Relaxed point defects in Mg10Sb2Te7 (Imm2)

Each is one defect in a periodic cell, named by the atoms that it adds and removes. Nearby atoms may have rearranged, and its site needn't be the most stable one. Unless it was free, the lattice is the bulk crystal's, which may come from another functional.

One interstitial Sb atom (Mg30Sb7Te21, charge -3), relaxed in r2SCAN+rVV10:
58
Lattice="0 13.7368 0 -13.762 0 0 -6.881 6.8684 9.7849" pbc="T T T"
Mg -2.464 2.332 0.049
Mg -11.048 2.462 0.033
Mg -11.297 11.383 0.037
Mg -13.653 0.148 0.09
Sb -9.025 4.434 0.06
Mg -11.217 6.468 0.056
Mg -2.32 11.469 0.055
Sb -11.353 13.733 1.548
Te -6.829 13.792 1.55
Te -2.292 4.654 1.587
Te -11.472 9.045 1.556
Te -6.874 9.124 1.643
Te -2.265 9.167 1.631
Sb -2.204 13.764 1.638
Te -11.951 4.462 1.878
Te -6.296 4.512 1.923
Mg -9.232 4.508 2.872
Mg -13.711 9.15 3.218
Mg -13.622 13.633 3.227
Mg -9.112 13.772 3.204
Mg -4.534 13.851 3.196
Mg -6.791 6.745 3.328
Mg -9.261 9.141 3.277
Mg -4.519 9.302 3.324
Mg -14.041 4.595 3.406
Mg -4.235 4.823 3.544
Sb -9.197 6.758 4.733
Te -9.044 16.065 4.816
Te -4.556 16.125 4.833
Te -13.665 6.879 4.864
Te -9.179 11.47 4.854
Te -4.595 11.609 4.9
Te -13.603 15.964 4.902
Sb -4.635 7.113 5.01
Te -13.834 11.405 5.012
Mg -16.016 6.551 6.23
Mg -16.038 16.277 6.34
Mg -11.357 6.84 6.479
Mg -7.009 6.966 6.463
Mg -6.9 11.572 6.467
Mg -6.796 15.994 6.484
Mg -11.411 11.407 6.586
Mg -11.238 15.917 6.561
Mg -13.886 13.752 6.694
Mg -16.32 11.478 7.001
Te -16.16 8.726 7.661
Sb -16.219 14.206 7.946
Te -11.577 9.088 8.149
Te -11.401 18.272 8.112
Te -6.948 9.254 8.196
Sb -11.561 13.673 8.21
Te -6.833 13.769 8.2
Te -15.923 18.338 8.152
Te -6.834 18.371 8.188
Mg -14.102 9.222 9.577
Mg -9.214 13.773 9.711
Mg -14.043 13.447 9.771
Mg -13.66 18.332 9.766

One interstitial Sb atom (Mg30Sb7Te21, charge +2, atomic moments summing to 0.4 μB), relaxed in r2SCAN+rVV10:
58
Lattice="0 13.7368 0 -13.762 0 0 -6.881 6.8684 9.7849" pbc="T T T"
Mg -6.922 2.299 0.034
Mg -11.564 11.308 0.108
Mg -6.959 11.551 0.106
Mg -11.468 2.32 0.179
Sb -2.61 13.692 1.234
Te -2.183 4.746 1.637
Te -11.469 4.622 1.696
Te -6.843 4.608 1.724
Te -11.464 9.086 1.709
Te -6.8 9.205 1.7
Te -2.017 9.332 1.742
Te -7.026 13.813 1.734
Sb -11.874 13.657 1.866
Mg -14.463 12.093 2.666
Sb -14.201 15.137 2.793
Mg -13.713 4.683 3.325
Mg -4.425 4.653 3.286
Mg -9.197 9.21 3.322
Mg -4.406 9.27 3.296
Mg -4.674 13.798 3.261
Mg -9.237 4.643 3.352
Mg -6.844 6.909 3.385
Mg -9.322 13.819 3.357
Mg -13.574 8.909 3.488
Sb -4.486 6.963 4.835
Te -4.374 16.076 4.826
Sb -9.147 6.939 4.927
Te -9.15 11.506 4.874
Te -4.552 11.545 4.879
Te -9.07 16.087 4.917
Te -13.773 6.785 5.144
Te -13.798 11.238 5.18
Te -13.567 16.449 5.442
Mg -6.695 15.974 6.347
Mg -6.79 7.035 6.404
Mg -6.855 11.643 6.435
Mg -11.371 6.847 6.59
Mg -16.149 6.918 6.638
Mg -11.27 11.405 6.648
Mg -13.666 13.811 6.56
Mg -16.227 11.439 6.735
Mg -11.113 16.02 6.784
Mg -16.124 16.17 6.779
Te -6.824 18.362 8.048
Te -11.534 9.135 8.202
Te -6.855 9.296 8.182
Sb -11.377 13.683 8.22
Sb -15.958 13.787 8.174
Te -6.769 13.845 8.151
Te -16.134 9.146 8.313
Te -11.567 18.334 8.265
Te -16.168 18.456 8.376
Mg -7.008 6.925 9.645
Mg -9.202 18.131 9.557
Mg -9.257 9.425 9.734
Mg -18.229 13.723 9.767
Mg -13.686 13.762 9.776
Mg -9.064 13.871 9.753

One interstitial Sb atom (Mg30Sb7Te21, charge -2, atomic moments summing to 0.4 μB), relaxed in r2SCAN+rVV10:
58
Lattice="0 13.7368 0 -13.762 0 0 -6.881 6.8684 9.7849" pbc="T T T"
Sb -8.576 3.975 0.025
Mg -7.063 6.535 0.018
Mg -11.513 6.88 0.011
Mg -11.337 11.514 0.048
Mg -2.336 11.477 0.038
Mg -13.689 0.178 0.099
Mg -2.473 2.348 0.07
Mg -11.073 2.478 0.13
Te -2.255 4.662 1.626
Te -6.868 9.093 1.645
Te -11.523 9.22 1.623
Te -2.287 9.19 1.638
Te -6.814 13.613 1.565
Sb -11.421 13.813 1.626
Sb -2.244 13.767 1.628
Te -11.771 4.7 1.712
Te -6.287 4.569 1.971
Mg -9.142 4.511 2.851
Mg -9.117 13.747 3.184
Mg -4.538 13.836 3.21
Mg -13.874 4.632 3.312
Mg -13.779 9.192 3.256
Mg -9.249 9.155 3.278
Mg -4.522 9.33 3.335
Mg -13.711 13.699 3.259
Mg -6.753 6.799 3.366
Mg -4.184 4.838 3.608
Sb -9.169 6.761 4.699
Te -9.085 16.07 4.751
Te -13.654 6.896 4.869
Te -9.174 11.468 4.857
Te -4.579 11.625 4.93
Te -13.714 16.03 4.944
Te -4.579 16.116 4.858
Sb -4.606 7.143 5.045
Te -13.86 11.443 5.041
Mg -15.98 6.487 6.237
Mg -11.304 6.795 6.431
Mg -6.867 16.089 6.438
Mg -7.011 7.027 6.477
Mg -6.898 11.584 6.467
Mg -11.259 15.915 6.515
Mg -16.15 16.159 6.492
Mg -11.409 11.396 6.575
Mg -13.877 13.773 6.723
Mg -16.231 11.432 6.945
Te -16.435 8.714 7.605
Te -11.498 9.031 8.074
Te -6.952 13.854 8.136
Sb -16.203 14.028 8.111
Te -11.395 18.25 8.075
Te -6.962 9.305 8.233
Sb -11.543 13.67 8.179
Te -15.948 18.312 8.193
Te -6.845 18.423 8.179
Mg -14.012 8.669 9.304
Mg -13.635 18.211 9.739
Mg -9.257 13.788 9.758

One interstitial Mg atom (Mg31Sb6Te21, charge +1, atomic moments summing to 0.2 μB), relaxed in r2SCAN+rVV10:
58
Lattice="0 13.7368 0 -13.762 0 0 -6.881 6.8684 9.7849" pbc="T T T"
Mg -11.477 11.311 0.031
Mg -2.44 11.392 0.046
Mg -9.179 13.658 0.014
Mg -2.42 2.303 0.075
Mg -11.473 2.394 0.062
Mg -13.796 13.71 0.083
Te -11.494 4.622 1.646
Te -2.262 4.587 1.629
Te -11.489 9.101 1.649
Te -2.253 9.12 1.621
Sb -11.455 13.723 1.636
Sb -2.317 13.705 1.604
Te -6.869 4.562 1.702
Te -6.87 9.183 1.676
Te -6.832 13.775 1.723
Mg -13.771 4.601 3.243
Mg -13.766 9.097 3.236
Mg -9.268 4.569 3.315
Mg -4.462 4.564 3.329
Mg -9.258 9.146 3.309
Mg -4.464 9.147 3.3
Mg -13.848 13.722 3.261
Mg -6.87 6.87 3.381
Mg -9.174 13.735 3.388
Mg -4.483 13.737 3.352
Te -13.728 6.853 4.898
Sb -9.167 6.857 4.892
Sb -4.583 6.864 4.898
Te -9.132 11.423 4.892
Te -4.606 11.419 4.892
Te -13.758 16.008 4.945
Te -9.149 16.035 4.902
Te -4.636 16.009 4.874
Te -13.752 11.419 4.952
Mg -16.05 6.824 6.394
Mg -11.426 6.843 6.503
Mg -6.876 6.857 6.49
Mg -16.168 11.476 6.547
Mg -6.868 11.494 6.497
Mg -16.211 15.898 6.499
Mg -6.877 15.955 6.488
Mg -11.338 11.432 6.584
Mg -11.357 16.023 6.589
Mg -13.737 13.72 6.671
Te -11.472 9.124 8.12
Te -16.106 18.236 8.067
Te -11.528 18.321 8.139
Te -16.033 9.114 8.169
Te -6.907 9.16 8.21
Sb -16.034 13.693 8.196
Sb -11.435 13.723 8.158
Te -6.878 13.727 8.163
Te -6.928 18.284 8.196
Mg -13.785 18.364 9.74
Mg -13.665 9.176 9.77
Mg -18.338 13.735 9.751
Mg -13.719 13.731 9.776
Mg -9.179 13.722 9.772

Te in place of one Mg atom (Mg29Sb6Te22, charge +2), relaxed in r2SCAN+rVV10:
57
Lattice="0 13.7368 0 -13.762 0 0 -6.881 6.8684 9.7849" pbc="T T T"
Te -11.541 2.597 0.022
Mg -2.232 6.75 0.011
Mg -6.933 2.272 0.07
Mg -11.282 6.949 0.128
Mg -2.485 11.325 0.118
Sb -2.42 13.725 1.538
Sb -11.545 13.939 1.546
Te -2.015 4.446 1.594
Te -2.271 9.034 1.637
Te -6.85 9.208 1.645
Te -11.518 9.346 1.594
Te -6.659 4.568 1.686
Te -6.937 13.745 1.651
Te -11.005 4.886 2.14
Mg -13.777 9.226 3.225
Mg -9.264 9.238 3.199
Mg -14.002 14.012 3.201
Mg -4.259 4.507 3.284
Mg -13.61 4.748 3.335
Mg -6.907 6.935 3.29
Mg -4.467 9.102 3.325
Mg -9.186 13.746 3.273
Mg -4.611 13.714 3.257
Mg -8.741 4.265 3.562
Sb -9.388 6.805 4.671
Te -9.197 11.454 4.836
Te -13.801 11.628 4.833
Sb -4.664 6.759 4.859
Te -13.855 7.023 4.942
Te -4.662 11.413 4.851
Te -4.563 15.97 4.897
Te -13.703 16.153 5.004
Te -9.009 15.809 5.109
Mg -7.029 6.398 6.322
Mg -16.21 6.908 6.463
Mg -11.533 6.918 6.519
Mg -6.919 11.347 6.469
Mg -11.411 11.48 6.512
Mg -16.221 11.645 6.489
Mg -16.135 16.093 6.595
Mg -13.684 13.818 6.669
Mg -6.693 15.678 6.658
Mg -11.308 16.06 6.664
Te -7.389 8.777 7.707
Te -11.708 9.209 8.083
Te -16.012 18.43 8.115
Te -11.495 18.384 8.132
Te -16.092 9.263 8.157
Sb -11.374 13.717 8.167
Sb -15.992 13.809 8.195
Te -6.964 18.1 8.249
Te -6.709 13.442 8.331
Mg -7.062 6.828 9.727
Mg -9.448 9.126 9.703
Mg -13.666 13.75 9.748
Mg -18.27 18.385 9.654
Mg -13.755 18.402 9.733

Te in place of one Mg atom (Mg29Sb6Te22, charge +1, atomic moments summing to 0.6 μB), relaxed in r2SCAN+rVV10:
57
Lattice="0 13.7368 0 -13.762 0 0 -6.881 6.8684 9.7849" pbc="T T T"
Mg -11.29 6.91 0.139
Mg -2.467 11.357 0.09
Te -12.056 2.659 0.358
Te -2.063 4.478 1.576
Te -2.261 9.068 1.624
Te -6.835 9.219 1.638
Te -11.487 9.337 1.587
Sb -2.389 13.726 1.555
Te -6.896 13.783 1.59
Sb -11.561 13.895 1.641
Te -6.683 4.556 1.655
Te -11.114 4.856 2.163
Mg -13.753 9.194 3.215
Mg -9.24 9.223 3.221
Mg -4.605 13.73 3.237
Mg -9.13 13.771 3.225
Mg -13.957 13.881 3.231
Mg -4.296 4.515 3.262
Mg -13.677 4.707 3.344
Mg -6.858 6.92 3.281
Mg -4.459 9.137 3.33
Mg -8.792 4.325 3.52
Sb -9.281 6.83 4.712
Sb -4.599 6.774 4.837
Te -9.163 11.482 4.814
Te -13.824 6.991 4.925
Te -4.625 11.449 4.854
Te -13.794 11.545 4.888
Te -4.556 15.983 4.889
Te -13.72 16.095 4.992
Te -9.002 15.844 5.068
Mg -6.951 6.455 6.317
Mg -11.48 6.91 6.473
Mg -16.156 7.001 6.498
Mg -6.885 11.354 6.463
Mg -11.372 11.459 6.508
Mg -16.195 11.502 6.577
Mg -6.698 15.722 6.64
Mg -11.313 16.039 6.623
Mg -16.135 16.072 6.606
Mg -13.709 13.767 6.665
Te -7.352 8.8 7.729
Te -11.652 9.187 8.071
Te -16.001 18.429 8.085
Te -11.48 18.368 8.1
Te -16.207 9.224 8.178
Sb -11.386 13.713 8.153
Sb -16.011 13.778 8.188
Te -6.926 18.139 8.243
Te -6.722 13.478 8.313
Mg -9.422 9.123 9.716
Mg -13.897 9.155 9.695
Mg -13.686 13.758 9.744
Mg -18.235 18.415 9.671
Mg -13.747 18.409 9.707
Mg -7.024 6.855 9.756
Mg -9.126 13.655 9.78

Mg in place of one Te atom (Mg31Sb6Te20, charge +4), relaxed in r2SCAN+rVV10:
57
Lattice="0 13.7368 0 -13.762 0 0 -6.881 6.8684 9.7849" pbc="T T T"
Mg -6.781 6.76 0.002
Mg -11.215 11.134 0.015
Mg -2.431 11.21 0.024
Mg -13.609 13.612 0.023
Mg -2.256 2.115 0.173
Sb -11.188 13.684 1.327
Te -11.248 4.663 1.454
Te -2.162 4.484 1.638
Te -7.187 9.098 1.628
Te -6.745 13.675 1.633
Te -6.761 4.499 1.732
Te -11.815 9.133 1.793
Sb -1.982 13.4 1.757
Te -2.331 8.972 1.896
Mg -14.01 10.818 2.34
Mg -13.519 4.047 2.782
Mg -4.879 9.265 3.056
Mg -9.062 13.623 3.202
Mg -4.408 13.654 3.182
Mg -9.182 4.396 3.306
Mg -4.359 4.507 3.346
Mg -6.957 6.831 3.349
Mg -13.344 13.842 3.253
Mg -9.518 9.117 3.387
Sb -9.269 6.734 4.83
Te -9.076 15.87 4.832
Te -4.53 15.909 4.8
Sb -4.53 6.919 4.852
Mg -16.314 9.023 4.941
Te -4.486 11.344 4.882
Te -9.072 11.391 4.866
Te -13.58 16.072 4.955
Te -13.668 11.433 5.056
Mg -6.981 6.78 6.449
Mg -6.8 15.851 6.398
Mg -16.096 16.005 6.431
Mg -6.843 11.414 6.497
Mg -11.174 15.933 6.6
Mg -11.186 11.399 6.653
Mg -16.149 11.714 6.702
Mg -13.664 13.781 6.705
Mg -10.882 6.753 6.996
Mg -17.362 6.796 7.539
Te -15.851 9.136 7.866
Te -15.983 18.26 8.031
Te -6.833 13.671 8.129
Te -6.802 9.069 8.182
Sb -11.365 13.681 8.221
Sb -15.977 13.902 8.246
Te -11.535 18.16 8.231
Te -6.853 18.16 8.187
Te -11.345 9.105 8.262
Mg -18.117 9.273 9.701
Mg -18.348 13.903 9.724
Mg -13.653 9.05 9.782
Mg -9.079 13.625 9.779
Mg -13.837 18.336 9.778

Mg in place of one Te atom (Mg31Sb6Te20, charge -2), relaxed in r2SCAN+rVV10:
57
Lattice="0 13.7368 0 -13.762 0 0 -6.881 6.8684 9.7849" pbc="T T T"
Mg -11.226 2.318 0.083
Mg -2.298 2.432 0.247
Mg -2.47 11.645 0.189
Mg -13.639 13.795 0.28
Sb -11.193 13.626 1.478
Te -11.451 4.61 1.602
Te -11.499 9.116 1.619
Te -2.306 9.231 1.601
Te -6.71 13.709 1.642
Te -6.742 4.603 1.664
Te -2.228 4.808 1.66
Te -6.843 9.174 1.676
Sb -2.049 13.936 1.986
Mg -9.205 4.617 3.22
Mg -13.794 9.026 3.215
Mg -9.044 13.758 3.232
Mg -9.252 9.185 3.298
Mg -4.38 4.57 3.417
Mg -6.806 6.877 3.38
Mg -4.462 9.213 3.351
Mg -4.501 13.831 3.402
Mg -13.581 4.45 3.454
Mg -13.118 13.541 3.517
Mg -14.834 15.772 4.26
Te -9.272 16.061 4.774
Te -13.657 6.864 4.938
Sb -9.121 6.889 4.885
Te -9.145 11.48 4.897
Sb -4.539 6.919 4.962
Te -13.736 11.158 5.009
Te -4.6 11.487 4.959
Te -4.916 16.072 5.04
Mg -12.06 15.843 5.34
Mg -14.07 13.874 6.371
Mg -15.968 6.715 6.497
Mg -6.855 6.924 6.546
Mg -6.902 11.535 6.547
Mg -11.374 6.915 6.585
Mg -16.106 11.31 6.631
Mg -11.416 11.559 6.633
Mg -7.207 16.037 6.598
Mg -16.363 15.77 6.669
Sb -11.585 14.073 7.81
Te -15.946 18.166 8.115
Te -11.395 18.325 8.085
Te -15.905 8.996 8.166
Te -11.32 9.221 8.224
Te -7.035 13.772 8.226
Te -6.815 9.208 8.3
Sb -16.121 13.499 8.33
Te -6.938 18.392 8.306
Mg -13.673 13.744 9.623
Mg -9.514 13.842 9.664
Mg -18.179 18.206 9.742
Mg -13.633 18.348 9.678
Mg -13.63 9.112 9.775
Mg -18.424 13.717 9.762

Mg in place of one Te atom (Mg31Sb6Te20, charge -4), loosely relaxed in r2SCAN+rVV10:
57
Lattice="0 13.7368 0 -13.762 0 0 -6.881 6.8684 9.7849" pbc="T T T"
Mg -2.497 2.352 0.023
Mg -2.371 11.648 0.343
Mg -11.402 11.591 0.353
Mg -13.748 13.902 0.363
Te -11.371 4.673 1.452
Te -2.32 4.702 1.486
Te -6.831 13.575 1.496
Te -6.831 9.094 1.616
Te -6.797 4.453 1.719
Te -2.22 9.204 1.73
Te -11.533 9.17 1.757
Sb -11.475 13.952 1.83
Sb -2.232 14.014 1.878
Mg -13.695 4.211 2.948
Mg -9.019 13.762 3.157
Mg -4.694 13.796 3.213
Mg -9.275 4.54 3.281
Mg -6.825 6.81 3.324
Mg -9.198 9.169 3.294
Mg -4.497 9.194 3.332
Mg -4.321 4.504 3.421
Mg -13.771 9.082 3.508
Mg -13.65 14.676 3.672
Te -13.762 11.516 4.823
Te -13.728 6.646 4.876
Sb -9.127 6.85 4.883
Sb -4.561 6.875 4.925
Te -9.128 11.484 4.879
Te -4.606 11.505 4.916
Te -9.127 15.997 4.857
Te -4.885 15.989 4.958
Mg -14.1 16.902 5.419
Mg -11.503 16.02 6.336
Mg -16.009 6.651 6.528
Mg -11.45 6.733 6.509
Mg -16.001 11.479 6.518
Mg -11.504 11.518 6.486
Mg -6.883 11.568 6.531
Mg -13.877 14.317 6.535
Mg -6.86 6.873 6.551
Mg -16.396 15.954 6.617
Mg -7.046 16.123 6.643
Te -15.94 9.081 8.022
Te -11.505 9.129 8.015
Sb -11.455 13.748 8.114
Te -6.867 9.213 8.233
Te -6.919 13.823 8.23
Te -11.209 18.306 8.22
Sb -16.069 13.633 8.267
Te -16.239 18.294 8.349
Mg -13.715 16.871 8.395
Te -6.886 18.421 8.412
Mg -13.722 8.98 9.743
Mg -13.708 13.565 9.716
Mg -18.093 9.176 9.782
Mg -18.309 13.888 9.771
Mg -9.306 13.883 9.766

Mg in place of one Te atom (Mg31Sb6Te20, charge -1, atomic moments summing to 0.2 μB), relaxed in r2SCAN+rVV10:
57
Lattice="0 13.7368 0 -13.762 0 0 -6.881 6.8684 9.7849" pbc="T T T"
Mg -11.262 2.323 0.11
Mg -2.464 11.592 0.1
Mg -2.279 2.441 0.232
Mg -13.661 13.803 0.231
Te -11.418 4.649 1.571
Te -11.512 9.15 1.611
Te -2.327 9.234 1.583
Sb -11.29 13.672 1.592
Te -6.741 13.7 1.625
Te -6.72 4.606 1.655
Te -2.168 4.796 1.668
Te -6.86 9.188 1.67
Sb -2.084 13.906 1.939
Mg -9.191 4.609 3.209
Mg -13.81 9.026 3.187
Mg -9.052 13.742 3.242
Mg -9.274 9.173 3.298
Mg -4.48 9.221 3.345
Mg -13.491 4.478 3.437
Mg -4.369 4.614 3.365
Mg -6.822 6.888 3.374
Mg -4.529 13.781 3.354
Mg -13.335 13.332 3.457
Mg -14.724 15.756 4.283
Te -9.251 16.06 4.772
Te -13.681 6.872 4.918
Sb -9.136 6.874 4.874
Sb -4.551 6.926 4.945
Te -9.147 11.467 4.893
Te -4.603 11.486 4.96
Te -4.761 16.067 4.974
Te -13.75 11.091 5.093
Mg -11.968 16.104 5.722
Mg -14.046 13.803 6.416
Mg -15.989 6.741 6.475
Mg -11.395 6.946 6.546
Mg -6.869 6.934 6.527
Mg -6.907 11.54 6.538
Mg -7.101 16.062 6.515
Mg -11.377 11.524 6.643
Mg -16.161 11.273 6.672
Mg -16.369 15.738 6.778
Sb -11.573 14.035 7.826
Te -11.445 18.303 8
Te -15.962 18.182 8.099
Te -15.94 8.965 8.205
Te -11.319 9.204 8.244
Te -7.019 13.81 8.175
Te -6.815 9.216 8.285
Te -6.915 18.395 8.279
Sb -16.107 13.472 8.359
Mg -18.447 13.765 9.745
Mg -13.665 13.769 9.655
Mg -9.453 13.84 9.66
Mg -13.653 18.342 9.668
Mg -13.641 9.117 9.775
Mg -18.172 18.273 9.783

Mg in place of one Te atom (Mg31Sb6Te20, charge -3, atomic moments summing to 0.2 μB), loosely relaxed in r2SCAN+rVV10:
57
Lattice="0 13.7368 0 -13.762 0 0 -6.881 6.8684 9.7849" pbc="T T T"
Mg -11.272 2.338 0.047
Mg -11.457 6.928 0.004
Mg -2.443 2.357 0.078
Mg -2.43 11.636 0.232
Mg -11.419 11.565 0.27
Mg -13.747 13.869 0.325
Te -2.308 4.718 1.535
Te -11.455 4.654 1.568
Te -6.86 9.113 1.564
Te -6.803 13.612 1.57
Te -6.833 4.453 1.742
Te -11.524 9.17 1.682
Te -2.272 9.237 1.655
Sb -11.457 13.893 1.788
Sb -2.234 13.932 1.847
Mg -13.764 4.595 3.164
Mg -9.026 13.762 3.173
Mg -9.286 4.547 3.312
Mg -6.852 6.842 3.307
Mg -13.789 9.193 3.335
Mg -9.212 9.182 3.255
Mg -4.535 9.223 3.285
Mg -4.649 13.825 3.264
Mg -4.391 4.561 3.38
Mg -13.625 14.233 3.643
Te -13.764 6.921 4.88
Sb -9.144 6.88 4.862
Sb -4.583 6.919 4.892
Te -13.766 11.455 4.898
Te -9.138 11.475 4.864
Te -4.616 11.502 4.907
Te -9.089 15.997 4.881
Te -4.681 16.045 4.994
Mg -13.963 16.6 5.282
Mg -11.397 15.905 6.442
Mg -16.046 6.783 6.504
Mg -11.458 6.811 6.462
Mg -6.873 6.911 6.521
Mg -16.061 11.43 6.532
Mg -11.457 11.444 6.507
Mg -6.894 11.554 6.515
Mg -13.832 14.186 6.617
Mg -6.931 16.111 6.598
Mg -16.315 15.987 6.824
Te -15.976 9.107 8.109
Te -11.47 9.115 8.094
Te -11.292 18.32 8.11
Te -6.866 9.219 8.238
Sb -11.458 13.66 8.16
Te -6.909 13.813 8.201
Sb -16.097 13.585 8.266
Mg -13.755 16.959 8.337
Te -16.206 18.403 8.308
Te -6.906 18.428 8.346
Mg -13.743 13.551 9.746
Mg -13.716 8.968 9.768
Mg -9.265 13.867 9.757

Mg in place of one Sb atom (Mg31Sb5Te21, charge +1), relaxed in r2SCAN+rVV10:
57
Lattice="0 13.7368 0 -13.762 0 0 -6.881 6.8684 9.7849" pbc="T T T"
Mg -11.477 6.784 0.004
Mg -6.821 6.869 0.008
Mg -2.336 6.874 0.042
Mg -2.399 2.355 0.064
Mg -2.36 11.44 0.067
Mg -13.612 13.772 0.217
Te -11.473 4.289 1.419
Te -11.472 9.542 1.398
Sb -2.254 13.767 1.62
Te -6.829 4.557 1.691
Te -2.284 4.608 1.674
Te -6.807 9.197 1.676
Te -2.288 9.16 1.653
Te -6.939 13.765 1.651
Mg -11.605 12.027 2.883
Mg -13.674 4.53 3.115
Mg -13.706 9.117 3.109
Mg -9.276 9.161 3.131
Mg -9.31 4.561 3.16
Mg -4.562 13.773 3.256
Mg -4.469 4.59 3.404
Mg -6.853 6.873 3.375
Mg -4.457 9.155 3.416
Mg -13.897 13.762 3.4
Mg -9.084 13.816 3.43
Te -13.624 6.848 4.705
Sb -9.269 6.881 4.699
Te -9.231 11.417 4.844
Te -4.673 11.509 4.895
Te -4.633 16.006 4.924
Te -9.166 16.107 4.897
Sb -4.652 6.871 5.015
Te -13.838 11.362 5.049
Te -13.775 16.054 5.003
Mg -15.935 6.905 6.278
Mg -11.421 6.859 6.455
Mg -7.074 6.911 6.482
Mg -6.92 11.53 6.535
Mg -6.892 16.015 6.545
Mg -16.206 16.051 6.629
Mg -11.363 16.053 6.615
Mg -11.394 11.391 6.67
Mg -16.306 11.491 6.682
Mg -13.768 13.734 6.703
Te -15.939 9.103 8.018
Te -15.853 18.434 8.02
Te -7.03 9.227 8.122
Sb -11.432 13.733 8.147
Te -11.44 18.367 8.147
Te -11.488 9.078 8.16
Sb -16.054 13.783 8.247
Te -6.914 13.766 8.215
Te -6.946 18.351 8.164
Mg -18.146 19.113 9.35
Mg -18.254 8.753 9.491
Mg -13.763 9.144 9.736
Mg -13.69 18.378 9.762

Mg in place of one Sb atom (Mg31Sb5Te21, charge +3), relaxed in r2SCAN+rVV10:
57
Lattice="0 13.7368 0 -13.762 0 0 -6.881 6.8684 9.7849" pbc="T T T"
Mg -13.282 13.742 0.405
Sb -2.205 13.758 1.338
Te -2.354 4.593 1.571
Te -2.303 9.149 1.571
Te -7.074 13.748 1.551
Te -11.605 4.634 1.67
Te -6.995 4.561 1.659
Te -11.564 9.119 1.68
Te -6.962 9.168 1.655
Mg -9.99 13.727 2.537
Mg -4.434 13.73 2.932
Mg -4.585 4.542 3.237
Mg -13.913 4.611 3.236
Mg -13.87 9.078 3.242
Mg -4.544 9.161 3.222
Mg -9.336 4.618 3.31
Mg -9.301 9.132 3.316
Mg -6.911 6.866 3.36
Mg -14.322 13.734 3.475
Mg -7.208 13.773 4.454
Te -9.246 11.648 4.656
Te -4.82 11.56 4.742
Te -9.308 15.847 4.657
Sb -4.581 6.856 4.81
Te -4.88 15.884 4.765
Te -13.787 6.843 4.888
Te -13.868 11.436 4.933
Sb -9.156 6.869 4.952
Te -13.921 16.024 4.962
Mg -16.111 6.825 6.422
Mg -11.481 6.857 6.461
Mg -6.814 6.858 6.483
Mg -7.014 11.304 6.509
Mg -16.33 11.444 6.512
Mg -11.407 11.509 6.535
Mg -7.08 16.177 6.533
Mg -16.388 15.951 6.564
Mg -11.447 15.968 6.562
Mg -13.889 13.715 6.711
Te -15.99 9.114 8.045
Te -11.469 9.168 8.042
Te -7.051 13.733 7.965
Te -16.013 18.298 8.073
Te -11.457 18.307 8.068
Te -6.795 9.111 8.243
Sb -16.238 13.68 8.155
Sb -11.589 13.727 8.176
Te -6.773 18.358 8.25
Mg -18.154 9.56 9.602
Mg -13.719 9.219 9.667
Mg -9.257 9.263 9.711
Mg -9.308 13.743 9.737
Mg -18.521 13.756 9.719
Mg -18.152 18.078 9.742
Mg -9.23 18.236 9.726
Mg -13.723 18.265 9.674
Mg -13.914 13.733 9.764

Mg in place of one Sb atom (Mg31Sb5Te21, charge +5), relaxed in r2SCAN+rVV10:
57
Lattice="0 13.7368 0 -13.762 0 0 -6.881 6.8684 9.7849" pbc="T T T"
Mg -6.935 6.882 0.034
Mg -2.338 6.864 0.012
Sb -2.504 13.714 1.377
Te -6.791 13.789 1.434
Te -2.261 4.602 1.587
Te -2.278 9.138 1.591
Te -11.521 4.62 1.725
Te -6.86 4.576 1.67
Te -6.806 9.211 1.67
Te -11.513 9.162 1.794
Mg -4.637 13.842 3.222
Mg -13.857 4.647 3.253
Mg -4.451 4.569 3.269
Mg -9.196 4.662 3.273
Mg -6.755 6.864 3.346
Mg -13.992 8.915 3.318
Mg -9.046 9.072 3.305
Mg -4.448 9.211 3.307
Mg -11.532 11.272 3.475
Mg -14.602 13.822 3.471
Mg -8.477 13.893 3.506
Sb -4.439 6.887 4.799
Te -9.201 11.533 4.813
Te -4.65 11.55 4.819
Te -9.172 16.101 4.839
Sb -9.033 6.88 4.928
Te -13.808 11.495 4.908
Te -13.737 16.006 4.874
Te -4.596 16.053 4.877
Te -13.721 6.797 4.985
Mg -11.343 6.857 6.428
Mg -6.665 6.905 6.393
Mg -6.897 16.017 6.409
Mg -16.067 6.945 6.481
Mg -6.798 11.589 6.532
Mg -16.107 16.199 6.497
Mg -11.335 16.023 6.561
Mg -16.394 11.629 6.703
Mg -13.755 13.835 6.743
Mg -11.301 11.558 6.836
Te -11.489 9.14 8.022
Te -11.467 18.333 8.024
Te -15.978 9.25 8.077
Te -6.88 9.208 8.168
Sb -11.502 13.847 8.247
Te -6.927 13.817 8.16
Sb -16.114 13.948 8.195
Te -6.842 18.335 8.18
Te -15.962 18.451 8.155
Mg -18.21 17.493 9.235
Mg -18.242 9.782 9.437
Mg -7.207 6.892 9.644
Mg -13.699 9.266 9.681
Mg -18.392 13.606 9.721
Mg -9.335 18.155 9.727
Mg -13.653 18.292 9.697
Mg -9.375 9.297 9.773
